Relaxed structures from a DFT study of a vacancy of Se in free-standing monolayer WSSe (Janus 2H)

They can include metastable forms and reference structures, such as a clean host or a free molecule. Learned potentials proposed many of the starting structures, and made any amorphous part.

A slab (S36Se35W36), relaxed in rev-vdW-DF2:
107
Lattice="19.4273 0 0 -9.7137 16.8245 0 0 0 19" pbc="T T F"
Se 9.714 7.478 7.747
Se 3.115 1.869 7.843
Se 6.438 1.867 7.778
Se 9.714 1.867 7.764
Se 12.989 1.867 7.778
Se 16.312 1.869 7.844
Se -1.557 4.568 7.844
Se 1.558 4.568 7.843
Se 4.827 4.657 7.777
Se 8.085 4.667 7.755
Se 11.342 4.667 7.755
Se 14.6 4.656 7.778
Se -3.217 7.446 7.778
Se 0 7.425 7.807
Se 3.217 7.446 7.778
Se 6.465 7.472 7.755
Se 12.962 7.472 7.755
Se -4.855 10.283 7.764
Se -1.616 10.267 7.776
Se 1.616 10.268 7.776
Se 4.855 10.283 7.764
Se 8.094 10.293 7.755
Se 11.333 10.293 7.755
Se -6.493 13.12 7.778
Se -3.249 13.095 7.776
Se 0 13.086 7.775
Se 3.249 13.095 7.776
Se 6.493 13.12 7.778
Se 9.714 13.12 7.778
Se -4.902 15.916 7.807
Se -1.633 15.895 7.776
Se 1.632 15.895 7.776
Se 4.902 15.916 7.807
Se -8.156 15.996 7.844
Se 8.156 15.996 7.844
W 6.463 0.006 9.498
W 9.714 0.002 9.483
W 12.964 0.006 9.498
W 4.827 2.803 9.505
W 8.085 2.803 9.475
W 11.342 2.803 9.475
W 14.6 2.803 9.506
W -3.222 5.583 9.505
W 3.222 5.583 9.505
W 6.468 5.604 9.474
W 9.714 5.607 9.463
W 12.959 5.604 9.474
W -4.851 8.405 9.475
W -1.618 8.398 9.498
W 1.618 8.399 9.498
W 4.851 8.405 9.475
W 8.093 8.413 9.463
W 11.334 8.413 9.463
W -6.479 11.225 9.475
W -3.239 11.215 9.483
W 0 11.212 9.488
W 3.24 11.215 9.483
W 6.479 11.225 9.475
W 9.714 11.225 9.474
W -8.108 14.047 9.505
W -4.868 14.028 9.498
W -1.623 14.023 9.488
W 1.623 14.023 9.488
W 4.868 14.028 9.498
W 8.109 14.047 9.506
W 3.203 0.02 9.554
W 16.225 0.02 9.554
W 0 0.121 9.613
W -1.514 2.744 9.613
W 1.514 2.744 9.613
W 0 5.568 9.554
S 6.471 1.879 11.031
S 9.714 1.877 11.015
S 12.956 1.879 11.031
S 4.861 4.676 11.033
S 8.096 4.676 11.009
S 11.331 4.676 11.009
S 14.566 4.676 11.033
S -3.244 7.469 11.031
S 3.244 7.469 11.031
S 6.479 7.477 11.009
S 9.714 7.478 11.002
S 12.949 7.477 11.009
S -4.863 10.278 11.015
S -1.622 10.28 11.028
S 1.622 10.28 11.028
S 4.863 10.278 11.015
S 8.097 10.279 11.009
S 11.331 10.279 11.009
S -6.486 13.085 11.031
S -3.241 13.084 11.028
S 0 13.086 11.026
S 3.241 13.084 11.028
S 6.486 13.085 11.031
S 9.714 13.081 11.033
S -1.619 15.894 11.027
S 1.618 15.894 11.028
S 3.222 1.895 11.094
S 16.205 1.895 11.094
S -1.633 4.647 11.094
S 1.633 4.647 11.094
S 0 7.477 11.052
S -8.125 15.891 11.094
S -4.857 15.89 11.052
S 4.857 15.89 11.052
S 8.125 15.891 11.094
S 0 1.869 11.253

A slab (S36Se35W36, charge -1, net moment 1 μB), relaxed in rev-vdW-DF2:
107
Lattice="19.4273 0 0 -9.7137 16.8245 0 0 0 19" pbc="T T F"
Se 3.105 1.847 7.832
Se 6.434 1.86 7.775
Se 9.715 1.867 7.765
Se 12.996 1.871 7.783
Se -1.565 4.593 7.839
Se 1.534 4.562 7.835
Se 4.813 4.648 7.772
Se 8.08 4.664 7.754
Se 11.343 4.668 7.761
Se 14.6 4.659 7.792
Se -0.004 7.435 7.809
Se 3.208 7.444 7.775
Se -3.22 7.452 7.787
Se 6.46 7.47 7.754
Se 9.712 7.477 7.752
Se 12.961 7.473 7.763
Se -4.853 10.284 7.772
Se -1.616 10.271 7.781
Se 1.617 10.272 7.776
Se 4.855 10.284 7.764
Se 8.095 10.294 7.76
Se 11.334 10.293 7.762
Se -6.488 13.114 7.786
Se -3.245 13.093 7.781
Se 0.004 13.088 7.777
Se 3.254 13.099 7.776
Se 6.499 13.125 7.781
Se 9.716 13.121 7.789
Se -4.893 15.906 7.809
Se -1.627 15.893 7.777
Se 1.639 15.897 7.776
Se 4.915 15.924 7.811
Se -8.132 15.978 7.835
Se 16.329 1.896 7.865
Se 8.189 16.002 7.864
W 6.468 0 9.499
W 9.717 0.001 9.483
W 12.967 0.006 9.499
W 4.818 2.794 9.498
W 8.08 2.799 9.472
W 11.341 2.802 9.477
W 14.597 2.806 9.519
W -3.225 5.598 9.518
W 3.21 5.578 9.498
W 6.458 5.598 9.468
W 9.708 5.604 9.464
W 12.956 5.607 9.482
W -4.853 8.409 9.483
W -1.617 8.407 9.505
W 1.615 8.405 9.498
W 4.844 8.402 9.472
W 8.088 8.41 9.463
W 11.332 8.412 9.469
W -6.476 11.222 9.483
W -3.236 11.217 9.489
W 0.003 11.216 9.49
W 3.24 11.219 9.482
W 6.478 11.226 9.476
W 9.715 11.223 9.48
W -8.097 14.039 9.515
W -4.859 14.024 9.504
W -1.617 14.022 9.49
W 1.627 14.025 9.488
W 4.87 14.032 9.499
W 8.111 14.045 9.517
W 16.232 0.026 9.559
W 0.068 0.084 9.636
W 1.471 2.709 9.578
W -1.526 2.819 9.643
W -0.014 5.587 9.557
W -6.497 16.822 9.557
S 6.463 1.876 11.027
S 9.71 1.876 11.014
S 12.952 1.877 11.036
S 4.847 4.668 11.022
S 8.085 4.672 11.005
S 11.325 4.675 11.012
S 14.562 4.68 11.043
S -3.245 7.483 11.041
S 3.237 7.462 11.027
S 6.47 7.471 11.005
S 9.707 7.475 11.003
S 12.945 7.479 11.016
S -4.86 10.28 11.023
S -1.617 10.287 11.034
S 1.626 10.285 11.029
S 4.861 10.275 11.013
S 8.092 10.276 11.01
S 11.33 10.277 11.016
S -6.476 13.078 11.04
S -3.232 13.084 11.034
S 0.006 13.089 11.028
S 3.244 13.086 11.027
S 6.484 13.084 11.035
S 9.715 13.077 11.04
S -1.612 15.894 11.029
S 1.622 15.894 11.028
S 3.205 1.891 11.075
S 16.195 1.89 11.103
S 1.62 4.63 11.073
S -1.638 4.693 11.123
S 0.003 7.49 11.06
S -8.089 15.865 11.119
S -4.843 15.884 11.061
S 4.864 15.893 11.052
S 8.121 15.889 11.097
S -0.018 1.861 11.248
